Relaxed surfaces of NiMn4O5 (I4/m)

Miller indices refer to the conventional cell with roughly a = 6.9 Å, c = 4.4 Å. A slab's termination, or an adsorbate's site, needn't be the most stable one. Unless it was free, the lattice is the bulk crystal's, which may come from another functional.

A (310) slab (40 Mn, 10 Ni and 50 O atoms), relaxed in r2SCAN+U:
100
Lattice="8.7705 0 0 2.2787 10.98 0 0 0 23.2044" pbc="T T F"
Mn 2.205 2.15 7.226
O 4.396 2.115 7.208
Mn 6.59 2.15 7.226
O 8.781 2.115 7.208
Mn 4.416 4.365 7.242
Mn 8.801 4.365 7.242
Mn 2.252 6.584 7.204
O 4.442 6.61 7.164
Mn 6.637 6.584 7.204
O 8.827 6.61 7.164
Mn 4.475 8.822 7.215
Mn 8.86 8.822 7.215
O 2.274 8.869 7.242
O 6.659 8.869 7.242
Ni 0.002 0.003 7.331
Ni 4.387 0.003 7.331
O 2.221 4.374 7.271
O 6.606 4.374 7.271
O 4.467 10.976 7.254
O 8.852 10.976 7.254
Mn 2.179 0.019 9.412
O 4.373 0.039 9.389
Mn 6.564 0.019 9.412
O 8.758 0.039 9.389
Mn 4.393 2.23 9.399
Mn 8.778 2.23 9.399
O 2.198 2.286 9.431
O 6.583 2.286 9.431
Ni 2.209 4.407 9.387
O 4.4 4.408 9.394
Ni 6.594 4.407 9.387
O 8.785 4.408 9.394
O 2.218 6.537 9.368
O 6.603 6.537 9.368
Mn 4.407 6.605 9.39
Mn 8.792 6.605 9.39
Mn 2.236 8.801 9.42
Mn 6.622 8.801 9.42
O 4.431 8.793 9.476
O 8.816 8.793 9.476
O 2.199 4.445 11.522
O 6.584 4.445 11.522
Mn 4.342 0.03 11.632
Mn 8.727 0.03 11.632
Mn 2.168 2.235 11.626
Mn 6.553 2.235 11.626
Mn 4.393 4.426 11.578
Mn 8.779 4.426 11.578
Mn 2.219 6.631 11.572
Mn 6.604 6.631 11.572
O 4.409 6.692 11.608
O 8.794 6.692 11.608
O 2.227 8.821 11.602
Ni 4.42 8.821 11.602
O 6.612 8.821 11.602
Ni 8.805 8.821 11.602
O 4.431 10.949 11.596
O 8.816 10.949 11.596
O 4.362 2.216 11.683
O 8.747 2.216 11.683
O 4.409 8.848 13.728
O 8.794 8.848 13.728
Mn 2.154 0.056 13.815
O 4.343 0.124 13.836
Mn 6.539 0.056 13.815
O 8.728 0.124 13.836
O 2.161 2.254 13.81
Ni 4.352 2.254 13.817
O 6.546 2.254 13.81
Ni 8.737 2.254 13.817
Mn 2.168 4.431 13.806
O 4.363 4.375 13.773
Mn 6.553 4.431 13.806
O 8.748 4.375 13.773
O 2.188 6.622 13.815
Mn 4.382 6.642 13.793
O 6.573 6.622 13.815
Mn 8.767 6.642 13.793
Mn 2.218 8.84 13.785
Mn 6.603 8.84 13.785
O 4.34 2.287 15.933
O 8.726 2.287 15.933
Ni 2.174 6.658 15.874
Ni 6.559 6.658 15.874
O 2.119 0.051 16.041
Mn 4.309 0.077 16.001
O 6.504 0.051 16.041
Mn 8.694 0.077 16.001
Mn 2.145 2.296 15.963
Mn 6.53 2.296 15.963
O 2.165 4.546 15.997
Mn 4.356 4.511 15.979
O 6.55 4.546 15.997
Mn 8.741 4.511 15.979
O 4.372 6.665 15.95
O 8.758 6.665 15.95
O 2.181 8.772 15.963
Mn 4.365 8.819 15.989
O 6.566 8.772 15.963
Mn 8.75 8.819 15.989

A (001) slab (40 Mn, 10 Ni and 50 O atoms), relaxed in r2SCAN+U:
100
Lattice="6.9276 0 0 0.0894 13.927 0 0 0 23.0677" pbc="T T F"
O 6.904 0.011 7.186
Mn 2.076 0.735 7.171
O 4.105 1.454 7.164
Mn 6.211 2.094 7.157
O 1.43 2.843 7.159
O 5.501 4.139 7.169
Mn 0.731 4.89 7.171
O 2.827 5.539 7.157
Mn 4.874 6.236 7.158
O 6.949 6.974 7.186
Mn 2.121 7.698 7.171
O 4.15 8.417 7.164
Mn 6.256 9.057 7.157
O 1.474 9.807 7.159
O 5.546 11.103 7.169
Mn 0.776 11.853 7.171
O 2.871 12.502 7.157
Mn 4.918 13.2 7.158
Ni 3.466 3.49 7.265
Ni 3.511 10.454 7.265
Ni 6.884 0.022 9.323
O 1.981 0.684 9.345
Mn 4.119 1.422 9.346
O 6.233 2.054 9.335
Mn 1.354 2.802 9.331
O 0.649 4.956 9.344
Mn 2.762 5.589 9.334
O 4.901 6.325 9.334
Ni 6.929 6.986 9.323
O 2.026 7.647 9.345
Mn 4.163 8.386 9.346
O 6.278 9.017 9.335
Mn 1.399 9.765 9.331
O 0.693 11.92 9.344
Mn 2.806 12.553 9.334
O 4.946 13.288 9.334
O 3.441 3.505 9.362
Mn 5.525 4.207 9.351
O 3.486 10.468 9.362
Mn 5.569 11.171 9.351
O 6.862 0.033 11.534
Mn 2.003 0.74 11.543
O 4.059 1.481 11.539
Mn 6.182 2.1 11.526
O 1.393 2.866 11.526
Ni 3.421 3.515 11.534
O 5.448 4.163 11.541
Mn 0.66 4.93 11.541
O 2.782 5.548 11.528
Mn 4.838 6.289 11.525
O 6.907 6.996 11.534
Mn 2.048 7.703 11.543
O 4.104 8.445 11.539
Mn 6.227 9.063 11.526
O 1.438 9.829 11.526
Ni 3.466 10.478 11.534
O 5.493 11.127 11.541
Mn 0.704 11.893 11.541
O 2.827 12.512 11.528
Mn 4.883 13.253 11.525
Ni 6.841 0.043 13.745
O 1.94 0.704 13.733
Mn 4.08 1.44 13.734
O 6.193 2.073 13.724
Mn 1.317 2.822 13.717
O 3.4 3.524 13.706
Mn 5.488 4.227 13.737
O 0.609 4.975 13.733
Mn 2.723 5.607 13.721
O 4.861 6.345 13.723
Ni 6.885 7.007 13.745
O 1.985 7.668 13.733
Mn 4.125 8.403 13.734
O 6.238 9.036 13.724
Mn 1.362 9.785 13.717
O 3.445 10.488 13.706
Mn 5.532 11.191 13.737
O 0.653 11.939 13.733
Mn 2.768 12.57 13.721
O 4.905 13.309 13.723
Ni 3.375 3.539 15.803
Ni 3.42 10.502 15.803
O 6.821 0.055 15.882
Mn 1.968 0.793 15.91
O 4.015 1.49 15.91
Mn 6.111 2.139 15.897
O 1.34 2.89 15.898
O 5.412 4.186 15.909
Mn 0.631 4.935 15.91
O 2.737 5.576 15.903
Mn 4.765 6.294 15.897
O 6.865 7.018 15.882
Mn 2.013 7.757 15.91
O 4.06 8.454 15.91
Mn 6.155 9.103 15.897
O 1.385 9.853 15.898
O 5.457 11.149 15.909
Mn 0.675 11.899 15.91
O 2.781 12.539 15.903
Mn 4.81 13.258 15.897
